Relaxed point defects in OsSbS (P21/c)

Each is one defect in a periodic cell, named by the atoms that it adds and removes. Nearby atoms may have rearranged, and its site needn't be the most stable one. Unless it was free, the lattice is the bulk crystal's, which may come from another functional.

Os in place of one S atom (Os25S23Sb24, charge +2), loosely relaxed in r2SCAN+rVV10:
72
Lattice="1.6249 0 11.6005 8.5231 -6.1481 -5.7751 8.5231 6.1481 -5.7751" pbc="T T T"
S 11.455 0.807 -7.629
Os 13.606 -0.097 -7.516
Os 10.807 -3.213 -6.903
Os 10.825 2.985 -6.915
S 12.992 -2.27 -6.84
Sb 9.751 -0.793 -6.513
Sb 15.964 -0.822 -6.488
Sb 13.542 0.8 -5.027
Os 10.15 -3.807 -4.652
S 10.306 2.275 -4.731
Os 12.413 -2.999 -4.641
Os 12.468 3.155 -4.622
Os 9.668 0.131 -4.03
Os 15.902 0.083 -4.001
S 11.836 -0.793 -3.914
Sb 8.529 -2.181 -3.556
Sb 8.579 3.854 -3.613
Sb 6.162 2.256 -2.15
Sb 6.152 -3.888 -2.145
Sb 12.364 -3.891 -2.116
Sb 12.383 2.265 -2.129
S 2.948 0.794 -1.869
S 9.159 -5.365 -1.789
S 9.153 0.813 -1.821
S 15.379 0.803 -1.813
Os 5.09 -0.101 -1.741
Os 11.307 -0.093 -1.731
Os 17.543 -0.101 -1.702
Os 8.514 -3.173 -1.103
Os 8.517 2.977 -1.122
S 4.458 -2.276 -1.044
S 10.665 -2.265 -1.026
S 10.675 3.866 -1.02
Sb 1.235 -0.817 -0.763
Sb 7.449 -0.805 -0.702
Sb 13.675 -0.803 -0.706
Sb 5.017 0.781 0.739
Sb 11.232 0.797 0.765
Sb 17.468 0.809 0.776
S 8.003 -3.888 1.072
S 8.003 2.259 1.069
S 14.221 2.26 1.075
Os 10.162 -2.993 1.163
Os 10.158 3.153 1.171
Os 1.215 0.143 1.762
Os 7.374 0.086 1.776
Os 13.608 0.089 1.786
S 3.342 -0.848 1.874
S 9.525 -0.815 1.872
S 15.751 -0.819 1.899
S 9.527 5.326 1.875
Sb 6.31 -2.278 2.178
Sb 12.522 -2.268 2.166
Sb 6.308 3.877 2.184
Sb 12.525 3.863 2.186
Sb 10.065 -3.879 3.635
Sb 10.078 2.269 3.661
S 6.854 0.807 3.966
Os 2.785 -0.109 4.051
Os 9.012 -0.096 4.071
Os 6.227 -3.171 4.66
Os 6.215 2.984 4.663
S 8.375 -2.261 4.774
S 8.37 3.876 4.771
Sb 5.158 -0.811 5.069
Sb 2.708 0.789 6.548
Sb 8.922 0.808 6.55
S 5.701 2.259 6.858
Os 7.84 -2.989 6.964
Os 7.848 3.156 6.967
Os 5.07 0.078 7.561
S 7.214 -0.82 7.66

Os in place of one S atom (Os25S23Sb24, charge -2), loosely relaxed in r2SCAN+rVV10:
72
Lattice="1.6249 0 11.6005 8.5231 -6.1481 -5.7751 8.5231 6.1481 -5.7751" pbc="T T T"
S 11.459 0.802 -7.628
Os 13.616 -0.081 -7.527
Os 10.847 -3.175 -6.97
S 12.982 -2.274 -6.854
Os 10.827 2.98 -6.916
Sb 9.757 -0.824 -6.501
Sb 15.964 -0.819 -6.487
Sb 13.536 0.783 -5.03
Os 10.014 -3.962 -4.774
Os 12.532 -2.947 -4.653
S 10.315 2.25 -4.722
Os 12.473 3.141 -4.612
Os 9.665 0.109 -4.021
Os 15.903 0.083 -3.998
S 11.828 -0.822 -3.927
Sb 8.574 -2.27 -3.599
Sb 8.567 3.828 -3.599
Sb 6.159 -3.878 -2.162
Sb 12.324 -3.876 -2.205
Sb 12.381 2.25 -2.123
Sb 6.141 2.272 -2.146
S 2.931 0.793 -1.859
S 9.165 -5.36 -1.79
S 9.142 0.795 -1.821
S 15.392 0.808 -1.8
Os 5.081 -0.096 -1.731
Os 11.305 -0.096 -1.724
Os 17.557 -0.078 -1.705
Os 8.496 -3.162 -1.084
Os 8.508 2.961 -1.11
S 4.456 -2.275 -1.032
S 10.653 -2.279 -1.027
S 10.671 3.855 -1.011
Sb 1.238 -0.814 -0.732
Sb 7.434 -0.816 -0.706
Sb 13.671 -0.808 -0.707
Sb 5.002 0.824 0.74
Sb 11.227 0.792 0.766
S 7.998 -3.887 1.09
S 8.004 2.257 1.084
S 14.214 2.261 1.091
Os 10.151 -2.984 1.171
Os 10.162 3.147 1.185
Os 1.212 0.016 1.827
Os 7.366 0.084 1.773
Os 13.594 0.091 1.77
S 3.348 -0.863 1.893
S 9.518 -0.816 1.878
S 15.777 -0.787 1.877
S 9.53 5.331 1.882
Sb 6.308 -2.28 2.185
Sb 12.522 -2.259 2.155
Sb 6.302 3.884 2.181
Sb 12.523 3.869 2.192
Sb 10.108 -3.865 3.672
Sb 10.078 2.273 3.674
S 6.848 0.818 3.961
Os 2.8 -0.113 4.083
Os 9.015 -0.086 4.077
Os 6.207 -3.16 4.656
Os 6.211 2.986 4.658
S 8.37 -2.254 4.796
S 8.366 3.891 4.78
Sb 5.154 -0.801 5.076
Sb 9.108 -5.16 6.498
Sb 2.709 0.808 6.547
Sb 8.927 0.804 6.56
S 5.692 2.265 6.849
Os 7.779 -2.927 6.98
Os 7.845 3.148 6.968
Os 5.065 0.086 7.562
S 7.209 -0.802 7.672

Os in place of one S atom (Os25S23Sb24, charge -4), loosely relaxed in r2SCAN+rVV10:
72
Lattice="1.6249 0 11.6005 8.5231 -6.1481 -5.7751 8.5231 6.1481 -5.7751" pbc="T T T"
S 11.471 0.815 -7.638
Os 13.633 -0.071 -7.53
Os 10.888 -3.093 -7.075
Os 10.826 2.99 -6.912
S 12.996 -2.249 -6.849
Sb 9.765 -0.831 -6.501
Sb 15.969 -0.82 -6.479
Sb 13.537 0.786 -5.032
Os 9.951 -4.073 -4.91
S 10.321 2.234 -4.728
Os 12.494 -2.946 -4.643
Os 12.477 3.139 -4.605
Os 9.67 0.111 -4.015
Os 15.892 0.072 -3.991
S 11.817 -0.832 -3.926
Sb 8.656 -2.332 -3.667
Sb 8.565 3.825 -3.609
Sb 6.17 -3.864 -2.167
Sb 12.295 -3.886 -2.214
Sb 12.381 2.247 -2.118
Sb 6.138 2.283 -2.142
S 2.939 0.861 -1.884
S 9.146 -5.364 -1.76
S 9.142 0.792 -1.824
S 15.398 0.806 -1.794
Os 5.079 -0.075 -1.728
Os 11.305 -0.096 -1.721
Os 17.546 -0.092 -1.695
Os 8.479 -3.166 -1.075
Os 8.503 2.952 -1.11
S 4.451 -2.26 -1.029
S 10.637 -2.284 -1.025
S 10.67 3.848 -0.995
Sb 1.24 -0.797 -0.668
Sb 7.43 -0.817 -0.716
Sb 13.671 -0.815 -0.717
Sb 4.986 0.833 0.747
Sb 11.232 0.794 0.768
S 7.994 -3.888 1.099
S 8.007 2.253 1.087
S 14.219 2.274 1.1
Os 10.14 -2.982 1.182
Os 10.168 3.14 1.2
Os 7.362 0.083 1.768
Os 13.604 0.1 1.753
S 3.345 -0.873 1.923
S 9.519 -0.818 1.886
S 15.779 -0.788 1.874
Os 1.226 -0.016 1.9
S 9.525 5.326 1.897
Sb 12.519 -2.247 2.109
Sb 6.309 -2.281 2.188
Sb 6.284 3.869 2.16
Sb 12.519 3.886 2.206
Sb 10.133 -3.868 3.711
Sb 10.084 2.277 3.691
S 6.849 0.818 3.954
Os 2.802 -0.122 4.124
Os 9.016 -0.082 4.08
Os 6.211 2.979 4.637
Os 6.203 -3.157 4.658
S 8.371 -2.255 4.797
S 8.361 3.889 4.781
Sb 5.156 -0.802 5.082
Sb 9.114 -5.145 6.506
Sb 2.702 0.814 6.567
Sb 8.932 0.798 6.568
S 5.687 2.262 6.825
Os 7.78 -2.915 6.978
Os 7.838 3.14 6.967
Os 5.069 0.092 7.552
S 7.221 -0.793 7.678

Os in place of one S atom (Os25S23Sb24, charge +1, atomic moments summing to 0.9 μB), loosely relaxed in r2SCAN+rVV10:
72
Lattice="1.6249 0 11.6005 8.5231 -6.1481 -5.7751 8.5231 6.1481 -5.7751" pbc="T T T"
S 11.461 0.811 -7.631
Os 13.614 -0.091 -7.516
Os 10.843 -3.169 -6.955
Os 10.831 2.988 -6.919
S 12.99 -2.272 -6.838
Sb 9.759 -0.792 -6.511
Sb 15.969 -0.815 -6.489
Sb 13.538 0.79 -5.025
Os 10.053 -3.849 -4.723
S 10.314 2.273 -4.734
Os 12.39 -3.02 -4.644
Os 12.474 3.15 -4.621
Os 9.665 0.142 -4.025
Os 15.896 0.078 -3.999
S 11.818 -0.81 -3.916
Sb 8.58 3.839 -3.612
Sb 8.557 -2.177 -3.541
Sb 6.161 -3.884 -2.143
Sb 12.354 -3.881 -2.138
Sb 6.159 2.26 -2.147
Sb 12.387 2.261 -2.129
S 2.944 0.798 -1.871
S 9.16 -5.35 -1.789
S 9.153 0.816 -1.816
S 15.384 0.805 -1.811
Os 5.09 -0.099 -1.739
Os 11.308 -0.09 -1.726
Os 17.546 -0.096 -1.698
Os 8.506 -3.161 -1.082
Os 8.519 2.979 -1.118
S 4.461 -2.275 -1.045
S 10.662 -2.265 -1.018
S 10.678 3.865 -1.014
Sb 1.249 -0.801 -0.757
Sb 7.446 -0.802 -0.698
Sb 13.676 -0.801 -0.709
Sb 5.007 0.786 0.74
Sb 11.233 0.798 0.767
Sb 17.473 0.798 0.779
S 8.003 -3.892 1.086
S 8 2.263 1.074
S 14.231 2.263 1.082
Os 10.16 -2.992 1.172
Os 10.159 3.154 1.176
Os 1.214 0.093 1.793
Os 7.371 0.088 1.776
Os 13.609 0.09 1.779
S 3.34 -0.855 1.874
S 9.525 -0.814 1.877
S 15.749 -0.822 1.9
S 9.527 5.329 1.878
Sb 6.313 -2.28 2.18
Sb 12.522 -2.264 2.152
Sb 6.287 3.874 2.174
Sb 12.528 3.868 2.186
Sb 10.082 -3.88 3.654
Sb 10.081 2.269 3.664
S 6.852 0.811 3.963
Os 2.783 -0.107 4.054
Os 9.011 -0.093 4.075
Os 6.229 -3.169 4.664
Os 6.211 2.985 4.658
S 8.378 -2.263 4.774
S 8.368 3.874 4.766
Sb 5.159 -0.807 5.068
Sb 2.71 0.795 6.547
Sb 8.923 0.807 6.551
S 5.7 2.258 6.851
Os 7.855 -2.991 6.968
Os 7.849 3.155 6.964
Os 5.077 0.076 7.555
S 7.222 -0.82 7.662

Os in place of one S atom (Os25S23Sb24, charge -1, atomic moments summing to 0.9 μB), loosely relaxed in r2SCAN+rVV10:
72
Lattice="1.6249 0 11.6005 8.5231 -6.1481 -5.7751 8.5231 6.1481 -5.7751" pbc="T T T"
S 11.464 0.808 -7.629
Os 13.622 -0.079 -7.525
Os 10.859 -3.161 -6.964
S 12.99 -2.27 -6.853
Os 10.831 2.986 -6.921
Sb 9.76 -0.808 -6.505
Sb 15.969 -0.816 -6.487
Sb 13.535 0.784 -5.027
Os 9.986 -3.899 -4.76
Os 12.485 -2.98 -4.658
S 10.316 2.262 -4.729
Os 12.474 3.146 -4.616
Os 9.666 0.131 -4.022
Os 15.901 0.08 -3.998
S 11.819 -0.823 -3.926
Sb 8.568 -2.215 -3.557
Sb 8.578 3.83 -3.602
Sb 12.332 -3.877 -2.191
Sb 6.162 -3.876 -2.147
Sb 6.15 2.268 -2.147
Sb 12.382 2.256 -2.127
S 2.939 0.799 -1.863
S 9.165 -5.352 -1.789
S 9.148 0.806 -1.817
S 15.387 0.806 -1.807
Os 5.087 -0.098 -1.738
Os 11.307 -0.094 -1.725
Os 17.552 -0.085 -1.701
Os 8.5 -3.16 -1.076
Os 8.514 2.966 -1.111
S 4.458 -2.271 -1.037
S 10.659 -2.276 -1.022
S 10.674 3.861 -1.013
Sb 1.244 -0.804 -0.74
Sb 7.438 -0.808 -0.7
Sb 13.672 -0.808 -0.711
Sb 4.997 0.808 0.739
Sb 11.231 0.793 0.765
S 8.001 -3.889 1.094
S 8.005 2.258 1.083
S 14.224 2.263 1.088
Os 10.155 -2.987 1.175
Os 10.164 3.15 1.183
Os 1.195 0.045 1.812
Os 7.367 0.085 1.775
Os 13.603 0.09 1.771
S 3.334 -0.856 1.885
S 9.521 -0.816 1.879
S 15.763 -0.805 1.887
S 9.53 5.33 1.88
Sb 6.309 -2.279 2.185
Sb 12.524 -2.262 2.154
Sb 6.294 3.876 2.171
Sb 12.527 3.871 2.189
Sb 10.106 -3.872 3.666
Sb 10.082 2.269 3.67
S 6.849 0.815 3.961
Os 2.795 -0.109 4.075
Os 9.013 -0.091 4.079
Os 6.218 -3.166 4.661
Os 6.21 2.985 4.655
S 8.376 -2.264 4.783
S 8.368 3.88 4.77
Sb 5.157 -0.803 5.072
Sb 9.01 -5.28 6.533
Sb 2.712 0.805 6.546
Sb 8.925 0.805 6.557
S 5.697 2.262 6.846
Os 7.821 -2.965 6.974
Os 7.85 3.153 6.964
Os 5.072 0.081 7.557
S 7.216 -0.815 7.665

Os in place of one S atom (Os25S23Sb24, charge -3, atomic moments summing to 0.8 μB), loosely relaxed in r2SCAN+rVV10:
72
Lattice="1.6249 0 11.6005 8.5231 -6.1481 -5.7751 8.5231 6.1481 -5.7751" pbc="T T T"
S 11.465 0.808 -7.635
Os 13.623 -0.076 -7.529
Os 10.876 -3.131 -7.045
Os 10.828 2.985 -6.914
S 12.994 -2.263 -6.849
Sb 9.761 -0.831 -6.504
Sb 15.966 -0.818 -6.484
Sb 13.535 0.785 -5.031
Os 9.974 -4.005 -4.864
S 10.317 2.241 -4.725
Os 12.515 -2.947 -4.645
Os 12.474 3.141 -4.608
Os 9.669 0.106 -4.019
Os 15.896 0.076 -3.994
S 11.824 -0.828 -3.926
Sb 8.614 -2.302 -3.621
Sb 8.566 3.828 -3.604
Sb 6.163 -3.873 -2.163
Sb 12.304 -3.879 -2.212
Sb 12.38 2.249 -2.121
Sb 6.141 2.278 -2.143
S 2.933 0.825 -1.868
S 9.157 -5.359 -1.77
S 9.142 0.795 -1.824
S 15.396 0.807 -1.796
Os 5.079 -0.087 -1.728
Os 11.304 -0.094 -1.723
Os 17.554 -0.087 -1.703
Os 8.485 -3.161 -1.076
Os 8.508 2.957 -1.109
S 4.454 -2.267 -1.03
S 10.643 -2.28 -1.025
S 10.672 3.852 -1.003
Sb 1.236 -0.808 -0.696
Sb 7.431 -0.813 -0.709
Sb 13.671 -0.813 -0.714
Sb 4.996 0.832 0.744
Sb 11.229 0.792 0.767
S 7.994 -3.889 1.097
S 8.007 2.253 1.086
S 14.217 2.268 1.098
Os 10.143 -2.984 1.176
Os 10.166 3.142 1.192
Os 7.364 0.082 1.772
Os 13.599 0.097 1.76
S 3.347 -0.865 1.907
S 9.518 -0.819 1.883
S 15.778 -0.788 1.875
Os 1.221 0.005 1.87
S 9.526 5.327 1.887
Sb 12.52 -2.252 2.122
Sb 6.307 -2.281 2.188
Sb 6.293 3.873 2.17
Sb 12.521 3.878 2.2
Sb 10.121 -3.867 3.693
Sb 10.081 2.273 3.683
S 6.847 0.817 3.958
Os 2.801 -0.116 4.102
Os 9.015 -0.085 4.079
Os 6.213 2.981 4.647
Os 6.203 -3.159 4.659
S 8.369 -2.255 4.798
S 8.365 3.888 4.781
Sb 5.154 -0.802 5.081
Sb 9.114 -5.15 6.497
Sb 2.706 0.81 6.559
Sb 8.93 0.798 6.566
S 5.691 2.263 6.837
Os 7.78 -2.922 6.983
Os 7.844 3.141 6.968
Os 5.067 0.088 7.561
S 7.214 -0.798 7.677

Sb in place of one Os atom (Os23S24Sb25, charge +1), loosely relaxed in r2SCAN+rVV10:
72
Lattice="1.6249 0 11.6005 8.5231 -6.1481 -5.7751 8.5231 6.1481 -5.7751" pbc="T T T"
S 11.463 0.807 -7.632
Os 13.618 -0.096 -7.524
Os 10.825 -3.123 -6.941
Os 10.83 2.974 -6.946
S 12.981 -2.247 -6.835
Sb 9.751 -0.774 -6.528
Sb 15.947 -0.841 -6.455
Sb 13.55 0.771 -5.03
S 10.302 -3.667 -4.772
S 10.352 2.23 -4.745
Os 12.472 -2.956 -4.628
Os 12.511 3.087 -4.641
Os 9.669 0.089 -4.026
Os 15.891 0.075 -3.963
S 11.826 -0.802 -3.92
Sb 8.558 -2.238 -3.58
Sb 8.539 3.656 -3.625
Sb 6.16 -3.873 -2.136
Sb 12.355 -3.862 -2.146
Sb 6.125 2.262 -2.143
Sb 12.387 2.251 -2.139
S 2.943 0.827 -1.861
S 9.152 0.795 -1.826
S 15.372 0.823 -1.804
Os 5.075 -0.092 -1.739
Os 11.306 -0.089 -1.727
Os 17.558 -0.082 -1.682
S 9.087 -5.323 -1.488
Os 8.49 -3.112 -1.068
Os 8.506 2.961 -1.124
S 4.462 -2.286 -1.05
S 10.656 -2.256 -1.022
S 10.667 3.871 -1.048
Sb 7.431 -0.781 -0.706
Sb 13.664 -0.804 -0.705
Sb 5.042 0.83 0.734
Sb 11.223 0.802 0.759
Sb 17.297 0.829 0.758
S 8.001 -3.87 1.118
S 8.013 2.263 1.076
S 14.203 2.267 1.082
Os 10.163 -2.987 1.175
Os 10.158 3.165 1.16
Sb 1.149 0.027 1.791
Os 7.402 0.107 1.765
Os 13.58 0.087 1.781
S 9.535 -0.808 1.878
S 15.716 -0.833 1.887
S 9.513 5.335 1.87
S 3.719 -0.89 1.982
Sb 6.328 -2.27 2.176
Sb 12.52 -2.267 2.169
Sb 6.306 3.875 2.189
Sb 12.522 3.87 2.166
Sb 10.08 -3.86 3.662
Sb 10.075 2.266 3.651
S 6.837 0.81 3.948
Os 2.751 -0.086 3.979
Os 9.006 -0.086 4.069
Os 6.201 -3.143 4.666
Os 6.201 2.981 4.655
S 8.362 -2.254 4.776
S 8.362 3.868 4.764
Sb 5.13 -0.788 5.073
Sb 2.695 0.802 6.526
Sb 8.91 0.776 6.551
S 5.68 2.256 6.852
Os 7.825 -2.972 6.966
Os 7.822 3.128 6.956
Os 5.061 0.091 7.55
S 7.202 -0.806 7.664
Sb 2.899 -0.837 10.709

Sb in place of one Os atom (Os23S24Sb25, charge +3), loosely relaxed in r2SCAN+rVV10:
72
Lattice="1.6249 0 11.6005 8.5231 -6.1481 -5.7751 8.5231 6.1481 -5.7751" pbc="T T T"
S 11.463 0.799 -7.632
Os 13.622 -0.088 -7.517
Os 10.825 -3.149 -6.934
Os 10.843 2.969 -6.931
S 12.984 -2.248 -6.832
Sb 9.754 -0.79 -6.532
Sb 15.961 -0.834 -6.477
Sb 13.55 0.799 -5.023
S 10.335 -3.696 -4.752
S 10.316 2.213 -4.758
Os 12.486 -2.961 -4.627
Os 12.45 3.178 -4.631
Os 9.679 0.078 -4.034
Os 15.901 0.092 -3.986
S 11.846 -0.798 -3.921
Sb 8.568 -2.252 -3.596
Sb 8.561 3.638 -3.607
Sb 6.166 -3.873 -2.138
Sb 12.382 -3.859 -2.136
Sb 6.133 2.27 -2.143
Sb 12.376 2.258 -2.135
S 2.954 0.828 -1.872
S 9.162 0.788 -1.825
S 15.369 0.817 -1.819
Os 5.083 -0.09 -1.742
Os 11.312 -0.092 -1.735
Os 17.552 -0.09 -1.705
S 9.157 -5.315 -1.536
Os 8.518 -3.135 -1.089
S 4.468 -2.271 -1.06
Os 8.526 2.963 -1.12
S 10.675 -2.257 -1.028
S 10.679 3.87 -1.028
Sb 7.448 -0.79 -0.712
Sb 13.671 -0.802 -0.707
Sb 5.053 0.831 0.726
Sb 17.266 0.83 0.718
Sb 11.233 0.803 0.755
S 8.008 -3.873 1.093
S 8.016 2.263 1.077
S 14.209 2.265 1.075
Os 10.161 -2.983 1.168
Os 10.162 3.168 1.166
Sb 1.095 0.018 1.728
Os 7.396 0.099 1.765
Os 13.59 0.088 1.786
S 9.543 -0.801 1.876
S 15.725 -0.831 1.894
S 9.52 5.334 1.854
S 3.587 -0.881 1.953
Sb 6.346 -2.27 2.179
Sb 12.527 -2.268 2.171
Sb 6.32 3.88 2.187
Sb 12.538 3.864 2.159
Sb 10.085 2.258 3.648
Sb 10.077 -3.856 3.661
S 6.856 0.817 3.948
Os 2.793 -0.092 4.022
Os 9.01 -0.092 4.063
Os 6.205 -3.149 4.655
Os 6.227 2.986 4.662
S 8.367 -2.255 4.769
S 8.375 3.87 4.754
Sb 5.169 -0.792 5.078
Sb 8.917 0.772 6.546
Sb 2.72 0.813 6.553
S 5.701 2.263 6.851
Os 7.83 -2.971 6.962
Os 7.85 3.142 6.951
Os 5.08 0.092 7.545
S 7.219 -0.809 7.664
Sb 2.891 -0.839 10.647

Sb in place of one Os atom (Os23S24Sb25, charge -1), relaxed in r2SCAN+rVV10:
72
Lattice="1.6249 0 11.6005 8.5231 -6.1481 -5.7751 8.5231 6.1481 -5.7751" pbc="T T T"
S 11.475 0.808 -7.641
Os 13.623 -0.099 -7.538
Os 10.841 -3.111 -6.965
Os 10.839 2.964 -6.966
S 12.99 -2.25 -6.832
Sb 9.769 -0.772 -6.538
Sb 15.977 -0.807 -6.495
Sb 13.553 0.769 -5.047
S 10.277 -3.665 -4.815
S 10.372 2.22 -4.767
Os 12.529 3.085 -4.651
Os 12.461 -2.975 -4.619
Os 9.677 0.087 -4.031
Os 15.883 0.069 -3.999
S 11.83 -0.812 -3.919
Sb 8.564 -2.235 -3.59
Sb 8.564 3.673 -3.649
Sb 6.172 -3.882 -2.155
Sb 12.369 -3.891 -2.118
Sb 6.144 2.267 -2.139
Sb 12.394 2.267 -2.137
S 2.938 0.813 -1.851
S 9.161 0.807 -1.832
S 15.358 0.812 -1.83
Os 5.089 -0.087 -1.729
Os 11.308 -0.084 -1.732
Os 17.512 -0.085 -1.734
S 9.123 -5.322 -1.577
Os 8.492 -3.117 -1.084
S 4.475 -2.288 -1.057
Os 8.526 2.976 -1.136
S 10.658 -2.259 -1.017
S 10.706 3.894 -1.003
Sb 7.442 -0.784 -0.708
Sb 13.662 -0.807 -0.718
Sb 17.308 0.824 0.714
Sb 5.012 0.798 0.753
Sb 11.226 0.804 0.754
S 7.998 -3.868 1.101
S 8.01 2.265 1.063
S 14.211 2.266 1.074
Os 10.157 -2.973 1.19
Os 10.159 3.153 1.165
Sb 1.141 0.048 1.753
Os 7.396 0.108 1.764
Os 13.579 0.084 1.769
S 3.585 -0.878 1.922
S 9.533 -0.801 1.87
S 15.723 -0.824 1.867
S 9.516 5.335 1.863
Sb 6.318 -2.265 2.181
Sb 12.523 -2.271 2.155
Sb 6.302 3.87 2.174
Sb 12.526 3.881 2.166
Sb 10.084 2.271 3.647
Sb 10.081 -3.868 3.657
S 6.865 0.812 3.958
Os 9.03 -0.078 4.066
Os 2.879 -0.093 4.221
Os 6.207 2.985 4.647
Os 6.227 -3.157 4.661
S 8.379 -2.254 4.77
S 8.361 3.873 4.754
Sb 5.189 -0.8 5.08
Sb 2.708 0.813 6.579
Sb 8.925 0.781 6.551
S 5.696 2.248 6.848
Os 7.834 -2.973 6.957
Os 7.834 3.129 6.961
Os 5.098 0.091 7.573
S 7.226 -0.806 7.673
Sb 2.848 -0.848 10.701

Sb in place of one Os atom (Os23S24Sb25, charge +2, atomic moments summing to 0.9 μB), loosely relaxed in r2SCAN+rVV10:
72
Lattice="1.6249 0 11.6005 8.5231 -6.1481 -5.7751 8.5231 6.1481 -5.7751" pbc="T T T"
S 11.458 0.8 -7.633
Os 13.615 -0.091 -7.517
Os 10.823 -3.134 -6.937
Os 10.838 2.969 -6.934
S 12.98 -2.248 -6.832
Sb 9.748 -0.783 -6.524
Sb 15.951 -0.837 -6.458
Sb 13.547 0.783 -5.022
S 10.316 -3.678 -4.761
S 10.321 2.22 -4.751
Os 12.475 -2.956 -4.625
Os 12.472 3.137 -4.64
Os 9.668 0.085 -4.025
Os 15.891 0.082 -3.966
S 11.83 -0.799 -3.916
Sb 8.561 -2.244 -3.582
Sb 8.544 3.653 -3.611
Sb 6.16 -3.874 -2.135
Sb 12.362 -3.862 -2.141
Sb 6.126 2.264 -2.142
Sb 12.376 2.255 -2.134
S 2.945 0.827 -1.865
S 9.154 0.794 -1.821
S 15.369 0.82 -1.804
Os 5.077 -0.091 -1.74
Os 11.305 -0.091 -1.726
Os 17.555 -0.087 -1.687
S 9.102 -5.319 -1.511
Os 8.493 -3.117 -1.074
S 4.462 -2.277 -1.06
Os 8.511 2.963 -1.118
S 10.659 -2.258 -1.022
S 10.668 3.872 -1.038
Sb 7.436 -0.782 -0.707
Sb 13.664 -0.805 -0.704
Sb 5.049 0.836 0.728
Sb 17.284 0.828 0.742
Sb 11.225 0.801 0.762
S 8.002 -3.876 1.107
S 8.012 2.262 1.08
S 14.204 2.269 1.081
Os 10.159 -2.989 1.174
Os 10.158 3.166 1.166
Sb 1.125 0.029 1.781
Os 7.394 0.103 1.768
Os 13.587 0.09 1.784
S 9.534 -0.808 1.876
S 15.72 -0.834 1.895
S 9.514 5.334 1.867
S 3.662 -0.89 1.959
Sb 6.34 -2.275 2.179
Sb 12.52 -2.265 2.172
Sb 6.31 3.875 2.19
Sb 12.526 3.871 2.165
Sb 10.077 -3.861 3.662
Sb 10.078 2.26 3.652
Os 2.765 -0.092 3.992
S 6.844 0.813 3.951
Os 9.005 -0.091 4.066
Os 6.199 -3.146 4.662
Os 6.211 2.983 4.661
S 8.363 -2.256 4.775
S 8.367 3.866 4.761
Sb 5.145 -0.789 5.075
Sb 2.703 0.802 6.532
Sb 8.909 0.772 6.549
S 5.687 2.261 6.853
Os 7.827 -2.973 6.967
Os 7.834 3.134 6.955
Os 5.067 0.093 7.549
S 7.207 -0.808 7.665
Sb 2.895 -0.838 10.688

Sb in place of one Os atom (Os23S24Sb25, charge +4, atomic moments summing to 0.9 μB), relaxed in r2SCAN+rVV10:
72
Lattice="1.6249 0 11.6005 8.5231 -6.1481 -5.7751 8.5231 6.1481 -5.7751" pbc="T T T"
S 11.456 0.799 -7.643
Os 13.618 -0.079 -7.518
Os 10.827 -3.148 -6.933
Os 10.86 2.973 -6.902
S 12.984 -2.248 -6.831
Sb 9.75 -0.791 -6.527
Sb 15.951 -0.841 -6.474
Sb 13.547 0.794 -5.018
S 10.334 -3.697 -4.751
S 10.306 2.21 -4.74
Os 12.481 -2.958 -4.629
Os 12.439 3.172 -4.646
Os 9.674 0.076 -4.028
Os 15.898 0.088 -3.984
S 11.842 -0.797 -3.918
Sb 8.57 -2.248 -3.596
Sb 8.553 3.638 -3.601
Sb 6.167 -3.876 -2.14
Sb 12.384 -3.858 -2.137
Sb 6.131 2.269 -2.145
Sb 12.373 2.256 -2.136
S 2.953 0.831 -1.874
S 9.162 0.788 -1.819
S 15.363 0.818 -1.821
Os 5.08 -0.091 -1.742
Os 11.311 -0.093 -1.734
Os 17.548 -0.088 -1.711
S 9.168 -5.308 -1.52
Os 8.53 -3.157 -1.083
S 4.48 -2.267 -1.061
Os 8.525 2.962 -1.115
S 10.681 -2.258 -1.03
S 10.677 3.868 -1.035
Sb 7.453 -0.79 -0.719
Sb 13.672 -0.805 -0.709
Sb 5.059 0.838 0.725
Sb 17.258 0.828 0.706
Sb 11.237 0.802 0.755
S 8.008 -3.879 1.099
S 8.02 2.263 1.079
S 14.213 2.269 1.075
Os 10.158 -2.983 1.161
Os 10.168 3.171 1.165
Sb 1.092 0.02 1.737
Os 7.398 0.095 1.761
Os 13.597 0.093 1.782
S 9.548 -0.801 1.876
S 15.729 -0.835 1.899
S 9.519 5.331 1.851
S 3.62 -0.888 1.96
Sb 6.348 -2.272 2.177
Sb 12.528 -2.264 2.17
Sb 6.319 3.875 2.184
Sb 12.544 3.866 2.163
Sb 10.074 -3.849 3.663
Sb 10.087 2.26 3.653
S 6.856 0.816 3.944
Os 2.779 -0.089 4.007
Os 9.012 -0.092 4.058
Os 6.203 -3.148 4.655
Os 6.228 2.984 4.659
S 8.365 -2.252 4.768
S 8.373 3.87 4.75
Sb 5.167 -0.79 5.073
Sb 8.913 0.773 6.544
Sb 2.72 0.818 6.566
S 5.699 2.267 6.846
Os 7.846 3.146 6.949
Os 7.837 -2.971 6.964
Os 5.078 0.093 7.543
S 7.218 -0.808 7.665
Sb 2.882 -0.838 10.625
